Relaxed structures: P42/mnm FeF2(001) on P212121 BeO2H2(001)

1 cell of FeF2(001) on 1 of BeO2H2(001), with [010] along [100]; the film is strained by −1.2% and −4.0% in the plane and +3.0% along its normal. The learned potential PET-MAD placed the film on the substrate, for up to three pairs of terminations. DFT then relaxed up to 6 Å on each side of the interface, with the rest of the substrate held and the rest of the film rigid, and the same atoms of each slab alone.

The interface (10 Be, 28 F, 14 Fe, 20 H and 20 O atoms), relaxed in r2SCAN+rVV10:
92
Lattice="4.4319 0 0 0 4.5644 0 0 0 53.76" pbc="T T F"
H 3.654 2.675 6.823
O 3.87 1.785 7.11
Be 2.769 1.133 7.909
H 0.731 1.938 7.947
O 2.971 4.243 8.381
O 1.567 1.91 8.518
H 3.905 4.068 8.59
Be 2.069 3.239 9.295
H 0.985 0.481 9.685
O 0.824 4.101 9.849
O 3.033 2.744 10.52
H 3.232 1.801 10.668
Be 4.272 3.645 11.067
H 1.632 2.614 11.674
O 3.692 0.413 11.781
O 0.74 2.695 12.073
H 2.8 0.332 12.18
Be 0.158 1.366 12.785
H 1.192 4.073 13.177
O 1.395 0.455 13.329
O 3.611 1.827 14.004
H 3.408 2.773 14.155
Be 2.374 0.917 14.548
H 0.584 1.95 15.153
O 2.955 4.152 15.26
O 1.476 1.87 15.551
H 3.848 4.232 15.659
Be 2.058 3.199 16.264
H 1.024 0.491 16.656
O 0.821 4.11 16.807
O 3.037 2.737 17.483
H 3.24 1.791 17.634
Be 4.274 3.648 18.026
H 1.632 2.614 18.632
O 3.692 0.413 18.739
O 0.74 2.695 19.03
H 2.8 0.332 19.137
Be 0.168 1.357 19.734
H 1.202 4.079 20.128
O 1.416 0.458 20.259
O 3.643 1.784 20.979
H 3.403 2.72 21.13
Be 2.394 0.879 21.493
H 0.621 1.918 22.083
O 2.901 4.089 22.206
O 1.51 1.845 22.492
H 3.82 4.146 22.578
Be 1.935 3.219 23.199
H 0.991 0.506 23.337
O 0.677 4.146 23.495
F 2.685 2.982 24.627
Fe 4.089 4.3 25.18
F 0.498 1.492 25.302
F 2.923 0.528 26.772
Fe 1.718 2.043 26.763
F 0.505 3.586 26.899
F 0.79 1.254 28.506
F 2.66 2.886 28.468
Fe 3.908 4.38 28.522
F 3.075 0.728 30.205
Fe 1.708 2.097 30.206
F 0.339 3.466 30.205
F 0.814 1.228 31.92
F 2.601 2.965 31.921
Fe 3.922 4.38 31.92
F 3.075 0.728 33.636
Fe 1.708 2.097 33.637
F 0.339 3.466 33.636
F 0.814 1.228 35.35
F 2.601 2.965 35.352
Fe 3.922 4.38 35.35
F 3.075 0.728 37.066
Fe 1.708 2.097 37.067
F 0.339 3.466 37.066
F 0.814 1.228 38.781
F 2.601 2.965 38.783
Fe 3.922 4.38 38.781
F 3.075 0.728 40.497
Fe 1.708 2.097 40.498
F 0.339 3.466 40.497
F 0.814 1.228 42.212
F 2.601 2.965 42.214
Fe 3.922 4.38 42.212
Fe 1.706 2.096 43.787
F 3.032 0.676 43.858
F 0.382 3.519 43.857
F 0.794 1.209 45.395
F 2.621 2.986 45.395
Fe 3.922 4.381 45.585
Fe 1.708 2.099 46.92
F 2.973 0.777 47.145
F 0.44 3.414 47.144

The strained slab of P42/mnm FeF2(001) alone (28 F and 14 Fe atoms), relaxed in r2SCAN+rVV10:
42
Lattice="4.4319 0 0 0 4.5644 0 0 0 35.84" pbc="T T F"
F 0.784 1.087 6.808
F 2.612 3.044 6.811
Fe 3.914 4.348 6.971
Fe 1.697 2.065 8.451
F 3.041 0.695 8.587
F 0.351 3.433 8.587
F 0.841 1.165 10.209
F 2.553 2.964 10.209
Fe 3.913 4.347 10.257
F 3.064 0.696 11.918
Fe 1.696 2.065 11.919
F 0.328 3.434 11.918
F 0.803 1.196 13.633
F 2.59 2.932 13.634
Fe 3.911 4.347 13.633
F 3.064 0.696 15.349
Fe 1.696 2.065 15.35
F 0.328 3.434 15.349
F 0.803 1.196 17.064
F 2.59 2.932 17.065
Fe 3.911 4.347 17.064
F 3.064 0.696 18.78
Fe 1.696 2.065 18.781
F 0.328 3.434 18.78
F 0.803 1.196 20.495
F 2.59 2.932 20.496
Fe 3.911 4.347 20.494
F 3.064 0.696 22.21
Fe 1.696 2.065 22.212
F 0.328 3.434 22.21
F 0.803 1.196 23.925
F 2.59 2.932 23.927
Fe 3.911 4.347 23.925
Fe 1.694 2.064 25.5
F 3.021 0.643 25.572
F 0.371 3.487 25.57
F 0.783 1.177 27.108
F 2.61 2.953 27.109
Fe 3.911 4.348 27.298
Fe 1.697 2.066 28.633
F 2.961 0.745 28.858
F 0.428 3.381 28.858

The interface (10 Be, 28 F, 14 Fe, 20 H and 20 O atoms), relaxed in r2SCAN+rVV10:
92
Lattice="4.4319 0 0 0 4.5644 0 0 0 53.76" pbc="T T F"
H 0.676 1.941 6.613
O 1.456 1.761 7.14
H 1.105 0.419 7.928
Be 1.891 2.905 8.017
O 0.988 4.099 8.376
O 3.141 2.715 8.925
H 3.413 1.787 9.05
Be 4.344 3.678 9.486
O 3.733 0.407 10.225
H 1.667 2.579 10.263
H 2.821 0.318 10.554
O 0.749 2.691 10.552
Be 0.156 1.354 11.256
H 1.192 4.073 11.647
O 1.395 0.455 11.799
O 3.611 1.827 12.474
H 3.408 2.773 12.626
Be 2.374 0.917 13.018
H 0.584 1.95 13.623
O 2.955 4.152 13.73
O 1.476 1.87 14.022
H 3.848 4.232 14.129
Be 2.058 3.199 14.734
H 1.024 0.491 15.126
O 0.821 4.11 15.278
O 3.037 2.737 15.953
H 3.24 1.791 16.104
Be 4.274 3.648 16.497
H 1.632 2.614 17.102
O 3.692 0.413 17.209
O 0.74 2.695 17.5
H 2.8 0.332 17.608
Be 0.158 1.366 18.213
H 1.192 4.073 18.605
O 1.395 0.455 18.756
O 3.611 1.827 19.432
H 3.43 2.774 19.576
Be 2.377 0.925 19.964
O 3 4.15 20.646
H 0.625 1.974 20.748
O 1.543 1.841 21.039
H 3.895 4.315 20.967
Be 2.279 3.108 21.738
H 1.224 0.382 22.253
O 3.474 2.58 22.645
O 1.235 4.03 22.587
H 3.51 1.627 22.887
Be 4.404 3.581 23.476
H 2.59 0.005 23.648
O 3.515 0.293 23.779
F 0.313 2.877 24.91
Fe 3.42 1.432 25.401
F 1.637 0.594 25.531
F 2.628 2.615 26.976
Fe 1.144 3.859 26.963
F 4.026 0.502 27.123
F 1.868 0.256 28.723
Fe 3.29 1.591 28.727
F 0.334 2.861 28.672
F 4.136 0.661 30.416
F 2.44 2.487 30.416
Fe 1.072 3.856 30.417
F 1.965 0.159 32.132
Fe 3.286 1.574 32.131
F 0.179 2.987 32.131
F 4.136 0.661 33.847
F 2.44 2.487 33.847
Fe 1.072 3.856 33.848
F 1.965 0.159 35.563
Fe 3.286 1.574 35.562
F 0.179 2.987 35.562
F 4.136 0.661 37.278
F 2.44 2.487 37.277
Fe 1.072 3.856 37.279
F 1.965 0.159 38.994
Fe 3.286 1.574 38.992
F 0.179 2.987 38.992
F 4.136 0.661 40.708
F 2.44 2.487 40.708
Fe 1.072 3.856 40.709
F 1.965 0.159 42.425
Fe 3.286 1.574 42.423
F 0.179 2.987 42.423
Fe 1.07 3.855 43.998
F 4.179 0.714 44.068
F 2.397 2.435 44.069
F 1.986 0.18 45.606
F 0.159 2.968 45.606
Fe 3.287 1.575 45.796
Fe 1.073 3.857 47.131
F 4.236 0.609 47.355
F 2.337 2.536 47.356
